Relaxed point defects in YFe2 (Fd-3m)

Each is one defect in a periodic cell, named by the atoms that it adds and removes. Nearby atoms may have rearranged, and its site needn't be the most stable one. Unless it was free, the lattice is the bulk crystal's, which may come from another functional.

One Y vacancy (Fe32Y15, net moment 65.3 μB), relaxed in r2SCAN:
47
Lattice="-7.3605 7.3605 0 0 -7.3605 -7.3605 -7.3605 0 7.3605" pbc="T T T"
Y -0.531 -4.989 -4.989
Y -4.989 -0.531 -4.989
Fe -3.682 -3.682 -3.682
Fe -7.433 -0.073 -3.583
Y -6.336 -2.76 -2.76
Y -10.121 1.024 -2.76
Fe -3.682 -1.838 -1.838
Fe -5.528 0.007 -1.843
Fe -7.353 1.833 -1.843
Fe -9.199 3.678 -1.838
Y -8.286 -0.925 -0.925
Y -4.595 2.765 -0.925
Y -4.989 -4.989 -0.531
Y -0.531 -0.531 -0.531
Fe -7.433 -3.583 -0.073
Fe -10.944 -0.073 -0.073
Fe -5.528 -1.843 0.007
Fe -3.678 0.007 0.007
Fe -9.203 1.833 0.007
Fe -7.353 3.683 0.007
Y -10.121 4.6 0.816
Y -6.44 0.92 0.92
Y -10.121 -2.76 1.024
Fe -7.353 -1.843 1.833
Fe -9.203 0.007 1.833
Fe -3.678 1.833 1.833
Fe -5.528 3.683 1.833
Fe -10.944 1.913 1.913
Fe -12.808 3.777 1.913
Fe -7.433 5.424 1.913
Fe -9.297 7.288 1.913
Y -4.595 -0.925 2.765
Y -8.286 2.765 2.765
Fe -9.199 -1.838 3.678
Fe -7.353 0.007 3.683
Fe -5.528 1.833 3.683
Fe -11.029 3.692 3.692
Fe -9.212 5.509 3.692
Fe -12.808 1.913 3.777
Y -10.121 0.816 4.6
Y -13.905 4.6 4.6
Fe -7.433 1.913 5.424
Fe -12.808 7.288 5.424
Fe -9.212 3.692 5.509
Fe -11.029 5.509 5.509
Fe -9.297 1.913 7.288
Fe -12.808 5.424 7.288

One Fe vacancy (Fe31Y16, net moment 60.3 μB), relaxed in r2SCAN:
47
Lattice="-7.3605 7.3605 0 0 -7.3605 -7.3605 -7.3605 0 7.3605" pbc="T T T"
Y -0.932 -4.601 -4.601
Y -4.601 -0.932 -4.601
Fe -3.68 -3.68 -3.68
Fe -1.835 -1.835 -3.667
Fe -9.094 -1.734 -3.67
Fe -7.36 0 -3.68
Fe -5.627 1.734 -3.691
Y -6.428 -2.76 -2.76
Y -10.12 0.932 -2.76
Fe -1.835 -3.667 -1.835
Fe -3.667 -1.835 -1.835
Fe -5.498 0.005 -1.833
Fe -7.355 1.862 -1.833
Fe -9.094 -3.67 -1.734
Fe -11.03 -1.734 -1.734
Y -4.601 -4.601 -0.932
Y -8.262 -0.902 -0.902
Y -0.928 -0.928 -0.928
Y -4.588 2.772 -0.92
Fe -7.36 -3.68 0
Fe -5.498 -1.833 0.005
Fe -11.041 0 0
Fe -3.68 0 0
Fe -1.862 1.833 -0.005
Fe -9.193 1.862 0.005
Fe -7.36 3.68 0
Fe -5.528 5.498 -0.005
Y -10.12 -2.76 0.932
Y -13.819 0.902 0.902
Y -6.433 0.928 0.928
Y -10.132 4.588 0.92
Fe -5.627 -3.691 1.734
Fe -11.051 1.734 1.734
Fe -1.862 -0.005 1.833
Fe -3.693 1.835 1.835
Fe -5.525 3.667 1.835
Fe -7.366 5.498 1.833
Fe -7.355 -1.833 1.862
Fe -9.193 0.005 1.862
Y -4.588 -0.92 2.772
Y -8.28 2.772 2.772
Fe -7.36 0 3.68
Fe -5.525 1.835 3.667
Y -10.132 0.92 4.588
Y -13.801 4.588 4.588
Fe -5.528 -0.005 5.498
Fe -7.366 1.833 5.498
